Relaxed crystal structures

HgZnO2 (I-4m2), relaxed in r2SCAN+rVV10:
{"group": "I-4m2", "cell": {"a": 3.253, "c": 12.114}, "sites": [["Zn", "2c", 0, 0.5, 0.25], ["Hg", "2a", 0, 0, 0], ["O", "4e", 0, 0, 0.1624]]}

Zn3(CN2)2(OH)F (Imm2), relaxed in r2SCAN+rVV10:
{"group": "Imm2", "cell": {"a": 9.781, "b": 3.328, "c": 9.381}, "sites": [["Zn", "2b", 0, 0.5, 0.25], ["Zn", "4c", 0.1724, 0, 0.746], ["C", "4c", 0.3315, 0, 0.0035], ["N", "4c", 0.3345, 0, 0.1341], ["N", "4c", 0.3307, 0, 0.8736], ["O", "2a", 0, 0, 0.1487], ["H", "2a", 0, 0, 0.0454], ["F", "2a", 0, 0, 0.8557]]}

Zn5(CN2)4(OH)F (Imm2), relaxed in r2SCAN+rVV10:
{"group": "Imm2", "cell": {"a": 16.448, "b": 3.327, "c": 9.315}, "sites": [["Zn", "2b", 0, 0.5, 0.25], ["Zn", "4c", 0.103, 0, 0.7504], ["Zn", "4c", 0.2999, 0, 0.7574], ["C", "4c", 0.1991, 0, 0.0084], ["N", "4c", 0.201, 0, 0.1396], ["N", "4c", 0.1983, 0, 0.8771], ["C", "4c", 0.4005, 0, 0.0062], ["N", "4c", 0.4015, 0, 0.138], ["N", "4c", 0.3999, 0, 0.8755], ["O", "2a", 0, 0, 0.1491], ["H", "2a", 0, 0, 0.0451], ["F", "2a", 0, 0, 0.8588]]}

Zn7(CN2)6(OH)F (Imm2), relaxed in r2SCAN+rVV10:
{"group": "Imm2", "cell": {"a": 23.093, "b": 3.326, "c": 9.302}, "sites": [["Zn", "2b", 0, 0.5, 0.25], ["Zn", "4c", 0.0734, 0, 0.751], ["Zn", "4c", 0.2138, 0, 0.7604], ["Zn", "4c", 0.3571, 0, 0.7586], ["C", "4c", 0.1418, 0, 0.0097], ["N", "4c", 0.1434, 0, 0.1409], ["N", "4c", 0.1413, 0, 0.8781], ["C", "4c", 0.2859, 0, 0.0105], ["N", "4c", 0.2866, 0, 0.1421], ["N", "4c", 0.2854, 0, 0.879], ["C", "4c", 0.4291, 0, 0.0066], ["N", "4c", 0.4297, 0, 0.1386], ["N", "4c", 0.4287, 0, 0.8757], ["O", "2a", 0, 0, 0.149], ["H", "2a", 0, 0, 0.0448], ["F", "2a", 0, 0, 0.8591]]}

Zn11(CN2)10(OH)F (Imm2), relaxed in r2SCAN+rVV10:
{"group": "Imm2", "cell": {"a": 36.386, "b": 3.325, "c": 9.291}, "sites": [["Zn", "2b", 0, 0.5, 0.25], ["Zn", "4c", 0.0467, 0, 0.7515], ["Zn", "4c", 0.1359, 0, 0.7616], ["Zn", "4c", 0.2269, 0, 0.7626], ["Zn", "4c", 0.3181, 0, 0.7623], ["Zn", "4c", 0.4092, 0, 0.7593], ["C", "4c", 0.0901, 0, 0.0103], ["N", "4c", 0.0911, 0, 0.1416], ["N", "4c", 0.0897, 0, 0.8786], ["C", "4c", 0.1815, 0, 0.0125], ["N", "4c", 0.182, 0, 0.1441], ["N", "4c", 0.1812, 0, 0.8808], ["C", "4c", 0.2727, 0, 0.0128], ["N", "4c", 0.2731, 0, 0.1445], ["N", "4c", 0.2725, 0, 0.8812], ["C", "4c", 0.364, 0, 0.0115], ["N", "4c", 0.3642, 0, 0.1433], ["N", "4c", 0.3638, 0, 0.8799], ["C", "4c", 0.455, 0, 0.0069], ["N", "4c", 0.4553, 0, 0.1391], ["N", "4c", 0.4548, 0, 0.8759], ["O", "2a", 0, 0, 0.149], ["H", "2a", 0, 0, 0.0447], ["F", "2a", 0, 0, 0.8593]]}

ZnCN2 (Cmc21), relaxed in r2SCAN:
{"group": "Cmc2_1", "cell": {"a": 3.377, "b": 10.043, "c": 6.17}, "sites": [["Zn", "4a", 0, 0.0875, 0], ["N", "4a", 0, 0.0764, 0.3299], ["C", "4a", 0, 0.1922, 0.3921], ["N", "4a", 0, 0.3103, 0.4406]]}

Zn7(CN2)6(OH)F (Cm), relaxed in r2SCAN+rVV10:
{"group": "Im", "cell": {"a": 3.304, "b": 23.169, "c": 9.294, "beta": 91.94}, "sites": [["Zn", "2a", 0.5, 0, 0.25], ["Zn", "4b", 0.1311, 0.0701, 0.7411], ["Zn", "4b", 0.0733, 0.2133, 0.7374], ["Zn", "4b", 0.0573, 0.3565, 0.7369], ["C", "4b", 0.0648, 0.1417, 0.9872], ["N", "4b", 0.0434, 0.1412, 0.1183], ["N", "4b", 0.0965, 0.1421, 0.8566], ["C", "4b", 0.0644, 0.2855, 0.9865], ["N", "4b", 0.0604, 0.286, 0.118], ["N", "4b", 0.0737, 0.2851, 0.855], ["C", "4b", 0.0854, 0.4281, 0.9888], ["N", "4b", 0.1195, 0.4285, 0.1196], ["N", "4b", 0.0452, 0.4276, 0.8569], ["F", "2a", -0.0074, 0, 0.1356], ["H", "2a", 0.0619, 0, 0.9405], ["O", "2a", 0.203, 0, 0.8508]]}

Tl2Zn3S4 (Ibam), relaxed in r2SCAN+rVV10:
{"group": "Ibam", "cell": {"a": 5.659, "b": 10.805, "c": 13.174}, "sites": [["Tl", "8j", 0.2304, 0.1228, 0], ["Zn", "4b", 0.5, 0, 0.25], ["Zn", "8g", 0, 0.2221, 0.25], ["S", "16k", 0.2224, 0.3679, 0.1463]]}

ZnCN2 (R-3m), relaxed in r2SCAN+rVV10:
{"group": "R-3m", "cell": {"a": 3.219, "c": 13.998}, "sites": [["Zn", "3a", 0, 0, 0], ["C", "3b", 0, 0, 0.5], ["N", "6c", 0, 0, 0.4124]]}
